Relaxed structures from a DFT study of Mg on Cu's site in Cu (Fm-3m)

They can include metastable forms and reference structures, such as a clean host or a free molecule. Learned potentials proposed many of the starting structures, and made any amorphous part.

A periodic cell (Cu215Mg), relaxed in r2SCAN:
216
Lattice="0 10.7276 10.7276 10.7276 0 10.7276 10.7276 10.7276 0" pbc="T T T"
Mg 0 0 0
Cu 1.826 1.826 0
Cu 3.591 3.591 0
Cu 5.364 5.364 0
Cu 7.136 7.136 0
Cu 8.901 8.901 0
Cu 1.826 0 1.826
Cu 0 1.826 1.826
Cu 3.585 1.795 1.795
Cu 1.795 3.585 1.795
Cu 5.367 3.578 1.79
Cu 3.578 5.367 1.79
Cu 7.15 5.361 1.79
Cu 5.361 7.15 1.79
Cu 8.932 7.142 1.795
Cu 7.142 8.932 1.795
Cu 10.728 8.901 1.826
Cu 8.901 10.728 1.826
Cu 3.591 0 3.591
Cu 1.795 1.795 3.585
Cu 5.367 1.79 3.578
Cu 0 3.591 3.591
Cu 3.58 3.58 3.58
Cu 7.152 3.576 3.576
Cu 1.79 5.367 3.578
Cu 5.364 5.364 3.577
Cu 8.938 5.361 3.578
Cu 7.148 7.148 3.58
Cu 10.728 7.136 3.591
Cu 3.576 7.152 3.576
Cu 5.361 8.938 3.578
Cu 8.932 8.932 3.585
Cu 7.136 10.728 3.591
Cu 10.728 10.728 3.565
Cu 5.364 0 5.364
Cu 3.578 1.79 5.367
Cu 7.15 1.79 5.361
Cu 1.79 3.578 5.367
Cu 5.364 3.577 5.364
Cu 8.938 3.578 5.361
Cu 0 5.364 5.364
Cu 3.577 5.364 5.364
Cu 7.15 5.364 5.364
Cu 10.728 5.364 5.364
Cu 1.79 7.15 5.361
Cu 8.938 7.15 5.367
Cu 12.518 7.15 5.367
Cu 5.364 7.15 5.364
Cu 3.578 8.938 5.361
Cu 7.15 8.938 5.367
Cu 10.728 8.94 5.362
Cu 14.305 8.938 5.367
Cu 5.364 10.728 5.364
Cu 8.94 10.728 5.362
Cu 12.515 10.728 5.362
Cu 7.15 12.518 5.367
Cu 10.728 12.515 5.362
Cu 8.938 14.305 5.367
Cu 7.136 0 7.136
Cu 5.361 1.79 7.15
Cu 8.932 1.795 7.142
Cu 7.148 3.58 7.148
Cu 10.728 3.591 7.136
Cu 1.79 5.361 7.15
Cu 8.938 5.367 7.15
Cu 12.518 5.367 7.15
Cu 0 7.136 7.136
Cu 3.58 7.148 7.148
Cu 1.795 8.932 7.142
Cu 5.367 8.938 7.15
Cu 16.088 8.938 7.15
Cu 3.591 10.728 7.136
Cu 5.367 12.518 7.15
Cu 8.938 16.088 7.15
Cu 3.576 3.576 7.152
Cu 5.364 5.364 7.15
Cu 7.152 7.152 7.152
Cu 10.728 7.152 7.152
Cu 14.303 7.152 7.152
Cu 8.94 8.94 7.152
Cu 12.515 8.94 7.152
Cu 7.152 10.728 7.152
Cu 10.728 10.728 7.15
Cu 14.303 10.728 7.152
Cu 8.94 12.515 7.152
Cu 12.515 12.515 7.152
Cu 7.152 14.303 7.152
Cu 10.728 14.303 7.152
Cu 8.901 0 8.901
Cu 7.142 1.795 8.932
Cu 10.728 1.826 8.901
Cu 5.361 3.578 8.938
Cu 8.932 3.585 8.932
Cu 3.578 5.361 8.938
Cu 7.15 5.367 8.938
Cu 10.728 5.362 8.94
Cu 14.305 5.367 8.938
Cu 1.795 7.142 8.932
Cu 5.367 7.15 8.938
Cu 16.088 7.15 8.938
Cu 8.94 7.152 8.94
Cu 12.515 7.152 8.94
Cu 0 8.901 8.901
Cu 3.585 8.932 8.932
Cu 7.152 8.94 8.94
Cu 10.728 8.94 8.94
Cu 14.303 8.94 8.94
Cu 1.826 10.728 8.901
Cu 5.362 10.728 8.94
Cu 8.94 10.728 8.94
Cu 12.515 10.728 8.94
Cu 16.093 10.728 8.94
Cu 7.152 12.515 8.94
Cu 10.728 12.515 8.94
Cu 14.303 12.515 8.94
Cu 5.367 14.305 8.938
Cu 8.94 14.303 8.94
Cu 12.515 14.303 8.94
Cu 7.15 16.088 8.938
Cu 10.728 16.093 8.94
Cu 8.901 1.826 10.728
Cu 7.136 3.591 10.728
Cu 10.728 3.565 10.728
Cu 5.364 5.364 10.728
Cu 8.94 5.362 10.728
Cu 12.515 5.362 10.728
Cu 3.591 7.136 10.728
Cu 7.152 7.152 10.728
Cu 10.728 7.15 10.728
Cu 14.303 7.152 10.728
Cu 1.826 8.901 10.728
Cu 5.362 8.94 10.728
Cu 8.94 8.94 10.728
Cu 12.515 8.94 10.728
Cu 16.093 8.94 10.728
Cu 3.565 10.728 10.728
Cu 7.15 10.728 10.728
Cu 10.728 10.728 10.728
Cu 14.305 10.728 10.728
Cu 17.891 10.728 10.728
Cu 5.362 12.515 10.728
Cu 8.94 12.515 10.728
Cu 12.515 12.515 10.728
Cu 16.093 12.515 10.728
Cu 7.152 14.303 10.728
Cu 10.728 14.305 10.728
Cu 14.303 14.303 10.728
Cu 8.94 16.093 10.728
Cu 12.515 16.093 10.728
Cu 10.728 17.891 10.728
Cu 7.15 5.367 12.518
Cu 10.728 5.362 12.515
Cu 5.367 7.15 12.518
Cu 8.94 7.152 12.515
Cu 12.515 7.152 12.515
Cu 7.152 8.94 12.515
Cu 10.728 8.94 12.515
Cu 14.303 8.94 12.515
Cu 5.362 10.728 12.515
Cu 8.94 10.728 12.515
Cu 12.515 10.728 12.515
Cu 16.093 10.728 12.515
Cu 7.152 12.515 12.515
Cu 10.728 12.515 12.515
Cu 14.303 12.515 12.515
Cu 17.87 12.523 12.523
Cu 8.94 14.303 12.515
Cu 12.515 14.303 12.515
Cu 16.088 14.305 12.518
Cu 19.66 14.313 12.523
Cu 10.728 16.093 12.515
Cu 14.305 16.088 12.518
Cu 12.523 17.87 12.523
Cu 14.313 19.66 12.523
Cu 8.938 5.367 14.305
Cu 7.152 7.152 14.303
Cu 10.728 7.152 14.303
Cu 5.367 8.938 14.305
Cu 8.94 8.94 14.303
Cu 12.515 8.94 14.303
Cu 7.152 10.728 14.303
Cu 10.728 10.728 14.305
Cu 14.303 10.728 14.303
Cu 8.94 12.515 14.303
Cu 12.515 12.515 14.303
Cu 16.088 12.518 14.305
Cu 19.66 12.523 14.313
Cu 10.728 14.303 14.303
Cu 14.303 14.303 14.303
Cu 17.875 14.307 14.307
Cu 12.518 16.088 14.305
Cu 16.091 16.091 14.305
Cu 14.307 17.875 14.307
Cu 12.523 19.66 14.313
Cu 8.938 7.15 16.088
Cu 7.15 8.938 16.088
Cu 10.728 8.94 16.093
Cu 8.94 10.728 16.093
Cu 12.515 10.728 16.093
Cu 10.728 12.515 16.093
Cu 14.305 12.518 16.088
Cu 12.518 14.305 16.088
Cu 16.091 14.305 16.091
Cu 14.305 16.091 16.091
Cu 17.878 16.091 16.091
Cu 16.091 17.878 16.091
Cu 10.728 10.728 17.891
Cu 12.523 12.523 17.87
Cu 14.307 14.307 17.875
Cu 16.091 16.091 17.878
Cu 17.875 17.875 17.875
Cu 19.66 19.66 17.87
Cu 14.313 12.523 19.66
Cu 12.523 14.313 19.66
Cu 19.66 17.87 19.66
Cu 17.87 19.66 19.66
